Relaxed structures: I4/mmm WSi2(110) on R-3 ZnTiO3(0001)

4 cells of WSi2(110) on 3 of ZnTiO3(0001), with [1-1-1] along [10-10]; the film is strained by −2.5% and −3.1% in the plane and +0.7% along its normal. The learned potential PET-MAD placed the film on the substrate, for up to three pairs of terminations. DFT then relaxed up to 6 Å on each side of the interface, with the rest of the substrate held and the rest of the film rigid, and the same atoms of each slab alone.

The strained slab of I4/mmm WSi2(110) alone (48 Si and 24 W atoms), relaxed in r2SCAN+rVV10:
72
Lattice="0 8.7805 0 -7.6041 -4.3902 0 0 0 25.6" pbc="T T F"
Si -6.355 -2.422 6.998
Si -2.553 -0.226 6.998
Si -5.101 -0.146 6.998
Si -6.355 1.969 6.998
Si -1.299 2.049 6.998
Si -5.101 4.245 6.998
Si -2.553 4.164 6.998
Si -1.299 6.44 6.998
W -3.827 2.009 7.188
W -0.025 4.204 7.188
W -3.827 6.399 7.188
W -0.025 8.594 7.188
Si -6.994 -1.284 9.332
Si -4.461 -1.284 9.332
Si -3.192 0.911 9.332
Si -0.659 0.911 9.332
Si -6.994 3.106 9.332
Si -4.461 3.106 9.332
Si -3.192 5.302 9.332
Si -0.659 5.302 9.332
W -5.728 0.911 9.394
W -1.926 3.106 9.394
W -5.728 5.302 9.394
W -1.926 7.497 9.394
Si -6.364 -2.378 11.645
Si -5.093 -0.19 11.645
Si -2.561 -0.183 11.645
Si -6.364 2.013 11.645
Si -1.291 2.005 11.645
Si -5.093 4.2 11.645
Si -2.561 4.208 11.645
Si -1.291 6.395 11.645
W -3.828 2.009 11.656
W -0.025 4.204 11.656
W -3.828 6.399 11.656
W -0.025 8.594 11.656
Si -6.997 -1.282 13.932
Si -4.46 -1.286 13.932
W -5.729 0.911 13.932
Si -3.195 0.913 13.932
Si -0.658 0.909 13.932
Si -6.997 3.108 13.932
Si -4.46 3.104 13.932
W -1.927 3.106 13.932
W -5.729 5.301 13.932
Si -3.195 5.303 13.932
Si -0.658 5.3 13.932
W -1.927 7.496 13.932
Si -6.363 -2.377 16.233
Si -5.09 -0.192 16.232
Si -2.561 -0.182 16.233
Si -6.363 2.014 16.233
W -3.826 2.009 16.153
Si -1.288 2.003 16.232
Si -5.09 4.198 16.232
Si -2.561 4.209 16.233
W -0.024 4.204 16.153
W -3.826 6.399 16.153
Si -1.288 6.394 16.232
W -0.024 8.594 16.153
W -5.726 0.91 18.378
W -1.924 3.105 18.378
W -5.726 5.3 18.378
W -1.924 7.495 18.378
Si -7.008 -1.263 18.571
Si -4.448 -1.304 18.57
Si -3.206 0.933 18.571
Si -0.646 0.891 18.57
Si -7.008 3.128 18.571
Si -4.448 3.086 18.57
Si -3.206 5.323 18.571
Si -0.646 5.281 18.57
